Crystal record: Y4ZnP4O (P-43m)

The formula and the starting structure were drawn at random, so another structure may well be more stable.

How was it computed?
Structure relaxed by PBEsol in the program VASP. Relaxed separately: the machine-learned potential SevenNet-0.

Computing times, on virtual CPUs of a shared server
Method | k-points | One run
PBEsol (VASP) | 6×6×6 | 3.9 min on 1 CPU
SevenNet-0 | n/a | under 1 s on 1 CPU
One run is the wall time to compute the 10-atom cell from scratch, at fixed geometry with those k-points, plus any analysis of its bands, orbitals and charges, which differs between methods.

The formation energy's elemental references include orthorhombic P.

Where are the atoms?
The crystal is cubic (P-43m). Its primitive cell in extended XYZ format, in Å:
10
Lattice="-5.8452 0 0 0 0 5.8452 0 5.8452 0" pbc="T T T"
O 0 0 0
P -1.583 4.262 1.583
P -4.262 1.583 1.583
P -4.262 4.262 4.262
P -1.583 1.583 4.262
Zn -2.923 2.923 2.923
Y -1.279 1.279 1.279
Y -4.567 4.567 1.279
Y -4.567 1.279 4.567
Y -1.279 4.567 4.567

What does the calculation predict?
Property | PBEsol | SevenNet-0
Formation energy (eV/atom) | −1.556 | −1.535
Volume per atom (Å³) | 19.97 | 20.71
Bulk modulus (GPa) | n/a | 88

It has no band gap in PBEsol.

What is known of its stability?
At 0 K, SevenNet-0 finds no imaginary vibration in a supercell of 80 atoms.